Relaxed structures: GaAs0.875Sb0.125/In0.375Ga0.625As on In0.3125Ga0.6875As(110)

Each layer is strained to the substrate's lattice, and an alloy is one quasirandom cell.

Bulk GaAs0.875Sb0.125, strained in its (110) plane (14 As, 16 Ga and 2 Sb atoms), relaxed in r2SCAN+rVV10:
32
Lattice="8.184 0 0 0 11.574 0 0 0 8.0181" pbc="T T T"
As 2.03 4.377 1.019
As 6.155 4.372 1.016
Ga 0.014 5.782 1.019
Ga 4.078 5.761 1.003
As 2.032 10.109 1.019
As 6.156 10.1 1.021
Ga 0.005 11.568 1.01
Ga 4.094 11.483 1.083
Ga 6.151 8.573 2.928
As 0.017 1.48 2.993
As 4.076 1.473 2.982
Ga 2.044 2.907 2.987
Ga 6.142 2.889 3.005
As 0.014 7.218 2.993
As 4.077 7.215 2.993
Ga 2.029 8.652 3.003
Ga 3.993 11.567 4.919
Ga 0.084 0.073 5.011
As 2.032 4.371 4.993
As 6.155 4.372 4.995
Ga 0.002 5.797 4.993
Ga 4.093 5.78 5.012
As 2.023 10.112 4.997
Sb 6.148 10.118 5.001
As 0.021 1.484 7.034
Sb 4.079 1.479 7.03
Ga 1.963 2.988 7.032
Ga 6.228 2.962 7.014
As 0.015 7.214 7.029
As 4.077 7.215 7.032
Ga 2.045 8.672 7.022
Ga 6.138 8.593 7.101

Bulk In0.375Ga0.625As, strained in its (110) plane (In0.375Ga0.625As), relaxed in r2SCAN+rVV10:
{"group": "Pm", "cell": {"a": 8.184, "b": 8.242, "c": 11.574, "beta": 90.0}, "sites": [["As", "1a", 0.2501, 0, 0.1252], ["As", "1a", 0.2633, 0, 0.6307], ["As", "1a", 0.7375, 0, 0.6145], ["As", "1a", 0.7499, 0, 0.1208], ["As", "1b", 0.2507, 0.5, 0.6412], ["As", "1b", 0.2619, 0.5, 0.1342], ["As", "1b", 0.7369, 0.5, 0.1299], ["As", "1b", 0.7509, 0.5, 0.6251], ["As", "2c", 0.001, 0.2501, 0.3581], ["As", "2c", 0.0113, 0.2368, 0.8774], ["As", "2c", 0.4894, 0.2499, 0.8872], ["As", "2c", 0.4977, 0.2375, 0.368], ["Ga", "1a", 0.0043, 0, 0.0035], ["Ga", "1a", 0.4949, 0, 0.4951], ["Ga", "1a", 0.496, 0, 0.0044], ["Ga", "1b", 0.4953, 0.5, 0.0051], ["Ga", "2c", 0.2536, 0.246, 0.2454], ["Ga", "2c", 0.255, 0.2457, 0.7554], ["Ga", "2c", 0.7452, 0.2459, 0.2449], ["In", "1a", 0.0056, 0, 0.4949], ["In", "1b", 0.0031, 0.5, 0.0036], ["In", "1b", 0.0065, 0.5, 0.4954], ["In", "1b", 0.4947, 0.5, 0.4957], ["In", "2c", 0.7459, 0.2451, 0.754]]}

A superlattice of the two layers (60 As, 52 Ga, 12 In and 4 Sb atoms), relaxed in r2SCAN:
128
Lattice="8.184 0 0 0 11.574 0 0 0 32.5202" pbc="T T T"
As 6.134 4.349 0.94
Ga 4.099 5.797 0.983
Ga 8.175 5.792 0.999
As 6.13 10.135 0.97
As 2.052 10.159 0.965
Ga 4.103 11.558 0.974
Ga 8.169 11.558 0.997
As 2.046 4.436 1.054
As 4.069 1.518 2.907
Ga 6.145 8.597 2.874
Ga 2.036 8.68 2.945
As 0.021 1.511 2.953
Ga 6.142 2.916 2.963
Ga 2.041 2.955 2.992
As 0.008 7.24 2.963
As 4.082 7.241 2.969
Ga 3.99 0.017 4.842
As 2.02 10.135 4.947
Sb 6.15 10.15 4.946
Ga 0.086 0.104 4.967
As 2.026 4.406 4.991
As 6.157 4.399 4.957
Ga 4.093 5.802 4.981
Ga 8.182 5.836 4.972
As 0.021 1.51 6.992
Sb 4.077 1.497 6.973
Ga 1.964 3.011 7.01
Ga 6.226 2.985 6.977
As 4.079 7.247 6.989
As 0.009 7.253 6.997
Ga 2.046 8.699 6.982
Ga 6.134 8.632 7.06
Ga 0.003 0.019 8.979
As 2.033 4.411 9
As 6.152 4.396 9
Ga 0.01 5.808 8.99
Ga 4.081 5.794 8.973
As 2.033 10.137 9.002
As 6.153 10.13 9.009
Ga 4.092 11.518 9.066
As 0.019 1.516 10.948
Ga 6.152 8.606 10.926
As 4.073 1.508 10.976
Ga 2.044 2.943 10.963
Ga 6.142 2.919 11
As 0.012 7.242 10.961
As 4.08 7.247 10.956
Ga 2.029 8.677 10.99
Ga 3.988 0.025 12.917
Ga 0.089 0.109 12.954
As 2.038 4.404 12.962
As 6.148 4.394 13.007
Ga -0.001 5.823 12.959
Ga 4.094 5.801 12.956
As 2.022 10.151 12.983
Sb 6.149 10.171 12.996
As 0.027 1.542 14.941
As 0.01 7.304 14.933
As 4.08 7.27 14.927
Ga 6.209 2.949 15.016
Ga 1.98 2.998 14.974
Ga 2.062 8.707 15.008
Sb 4.071 1.452 15.08
Ga 6.121 8.626 15.084
As 2.02 4.282 17.015
In 4.108 5.797 17.092
In 8.159 5.84 17.096
As 2.124 10.015 17.118
As 6.065 9.99 17.123
In 8.173 11.546 17.066
As 6.155 4.181 17.15
Ga 4.109 11.443 17.176
In 2.081 2.803 19.145
As 4.184 1.264 19.203
Ga 6.1 2.801 19.207
As 8.178 7.405 19.169
Ga 2.077 8.709 19.219
Ga 6.115 8.715 19.215
As 8.089 1.384 19.269
As 4.108 7.29 19.255
As 6.025 4.244 21.228
As 2.154 4.42 21.176
Ga 4.131 5.819 21.217
In 8.14 5.801 21.216
As 2.049 10.15 21.238
As 6.136 10.094 21.245
Ga 8.148 11.506 21.232
Ga 4.126 11.499 21.259
As 8.093 1.394 23.184
In 2.08 2.828 23.222
As 4.109 7.278 23.189
As 4.179 1.286 23.3
Ga 6.098 2.807 23.253
As 8.18 7.384 23.284
Ga 2.083 8.706 23.254
Ga 6.114 8.692 23.259
As 6.134 4.127 25.344
As 2.04 4.303 25.34
As 2.153 10.039 25.342
As 6.045 9.99 25.342
Ga 4.131 11.481 25.342
In 4.132 5.806 25.361
In 8.135 5.81 25.357
In 8.163 11.508 25.358
As 4.182 1.27 27.394
In 2.084 2.816 27.449
Ga 6.098 2.8 27.429
As 8.182 7.4 27.418
Ga 2.087 8.715 27.433
Ga 6.114 8.703 27.429
As 8.093 1.386 27.54
As 4.112 7.287 27.529
As 6.036 4.256 29.434
Ga 4.131 11.491 29.448
As 2.149 4.435 29.47
Ga 4.134 5.829 29.506
In 8.141 5.822 29.483
As 2.046 10.134 29.462
As 6.141 10.074 29.461
Ga 8.147 11.504 29.503
As 4.185 1.335 31.456
As 8.089 1.369 31.492
In 2.063 2.845 31.514
Ga 6.116 2.85 31.47
As 4.105 7.26 31.515
Ga 2.061 8.695 31.487
Ga 6.127 8.697 31.5
As 8.178 7.33 31.608
